Relaxed structures: F-43m AgI(110) on Fddd BaAu2P4(001)

2 cells of AgI(110) on 2 of BaAu2P4(001), with [001] along [100]; the film is strained by +0.1% and −3.4% in the plane and +2.0% along its normal. The learned potential PET-MAD placed the film on the substrate, for up to three pairs of terminations. DFT then relaxed up to 6 Å on each side of the interface, with the rest of the substrate held and the rest of the film rigid, and the same atoms of each slab alone.

The interface (16 Ag, 20 Au, 10 Ba, 16 I and 40 P atoms), relaxed in r2SCAN+rVV10:
102
Lattice="-3.8524 5.2573 0 -7.1747 -5.2573 0 0 0 57.6" pbc="T T F"
Au -11.014 -0.011 6.695
Au -5.5 -0.011 6.695
P -7.302 -2.954 6.9
P -5.344 -2.332 6.878
P -5.641 2.303 6.9
P -3.683 2.925 6.878
Ba -8.258 -0.003 8.489
Ba -2.744 -0.003 8.489
P -6.936 -3.549 10.243
P -5.746 -1.706 10.243
P -5.275 1.708 10.243
P -4.085 3.551 10.243
Au -9.098 -2.628 10.392
Au -7.436 2.629 10.392
Au -8.27 0 12.099
Au -2.757 0 12.099
P -6.584 -4.333 12.28
P -6.104 -0.924 12.28
P -4.923 0.924 12.28
P -4.443 4.333 12.28
Ba -3.587 -2.629 13.991
Ba -1.926 2.629 13.991
P -6.573 -0.285 15.702
P -1.059 -0.285 15.702
P -9.968 0.285 15.702
P -4.454 0.285 15.702
Au -6.344 -2.629 15.883
Au -4.683 2.629 15.883
Au -3.587 -2.629 17.564
Au -1.926 2.629 17.564
P -9.329 -0.285 17.745
P -3.816 -0.285 17.745
P -7.211 0.285 17.745
P -1.698 0.285 17.745
Ba -6.344 -2.629 19.456
Ba -4.683 2.629 19.456
P -8.861 -0.924 21.168
P -3.348 -0.924 21.168
P -7.679 0.924 21.168
P -2.166 0.924 21.168
Au -5.514 0 21.348
Au 0 0 21.348
Au -6.344 -2.629 23.03
Au -4.683 2.629 23.03
P -8.51 -1.705 23.211
P -2.996 -1.705 23.211
P -8.031 1.704 23.211
P -2.517 1.704 23.211
Ba -5.514 0 24.922
Ba 0 0 24.922
P -4.647 -2.914 26.633
P -8.042 -2.344 26.633
P -2.985 2.344 26.633
P -6.381 2.914 26.633
Au -8.27 0 26.814
Au -2.757 0 26.814
Au -5.432 -0.032 28.533
P -5.42 -2.35 28.649
Au -0.221 -0.02 28.644
P -5.573 2.28 28.607
P -7.509 -2.941 28.669
P -3.513 2.932 28.683
Ba -8.336 -0.09 30.084
P -6.081 2.885 30.696
Au -4.591 -2.183 31.033
P -1.12 -0.532 31.14
Ba -3.902 0.914 31.974
P -6.477 -1.398 32.266
Au -2.978 3.924 32.264
P -8.156 -2.56 32.654
Ag -4.647 -2.164 33.813
Ag -0.756 0.485 33.774
I -5.678 2.927 34.443
I -9.1 0.456 34.719
I -5.368 -1.115 36.478
I -1.857 1.407 36.452
Ag -4.655 1.587 36.687
Ag -8.156 -1.24 36.789
Ag -4.555 -2.275 38.937
I -9.183 0.276 38.937
Ag -0.968 0.354 38.937
I -5.596 2.904 38.937
Ag -8.275 -0.961 41.286
I -5.463 -1.039 41.286
I -1.876 1.59 41.286
Ag -4.688 1.668 41.286
Ag -4.555 -2.275 43.635
I -9.183 0.276 43.635
Ag -0.968 0.354 43.635
I -5.596 2.904 43.635
Ag -8.275 -0.961 45.983
I -5.463 -1.039 45.983
I -1.876 1.59 45.983
Ag -4.688 1.668 45.983
I -9.234 0.381 48.259
I -5.647 3.01 48.259
Ag -4.669 -2.09 48.493
Ag -1.082 0.539 48.493
Ag -7.654 -1.701 49.354
Ag -4.067 0.927 49.354
I -5.437 -0.969 50.898
I -1.85 1.66 50.898

The strained slab of F-43m AgI(110) alone (16 Ag and 16 I atoms), relaxed in r2SCAN+rVV10:
32
Lattice="-3.8524 5.2573 0 -7.1747 -5.2573 0 0 0 30.24" pbc="T T F"
I -5.445 3.002 6.658
I -9.061 0.498 6.898
Ag -3.878 -2.636 8.162
Ag -4.125 4.848 8.289
Ag -4.889 1.929 9.125
Ag -8.489 -0.959 9.171
I -1.998 1.575 9.34
I -5.585 -0.873 9.433
Ag -4.576 -2.275 11.653
I -9.203 0.276 11.653
Ag -0.988 0.354 11.653
I -5.616 2.904 11.653
Ag -8.295 -0.961 14.002
I -5.484 -1.039 14.002
I -1.896 1.59 14.002
Ag -4.708 1.668 14.002
Ag -4.576 -2.275 16.351
I -9.203 0.276 16.351
Ag -0.988 0.354 16.351
I -5.616 2.904 16.351
Ag -8.295 -0.961 18.699
I -5.484 -1.039 18.699
I -1.896 1.59 18.699
Ag -4.708 1.668 18.699
I -9.254 0.381 20.975
I -5.667 3.01 20.975
Ag -4.69 -2.09 21.209
Ag -1.102 0.539 21.209
Ag -7.674 -1.701 22.07
Ag -4.087 0.927 22.07
I -5.457 -0.969 23.614
I -1.87 1.66 23.614
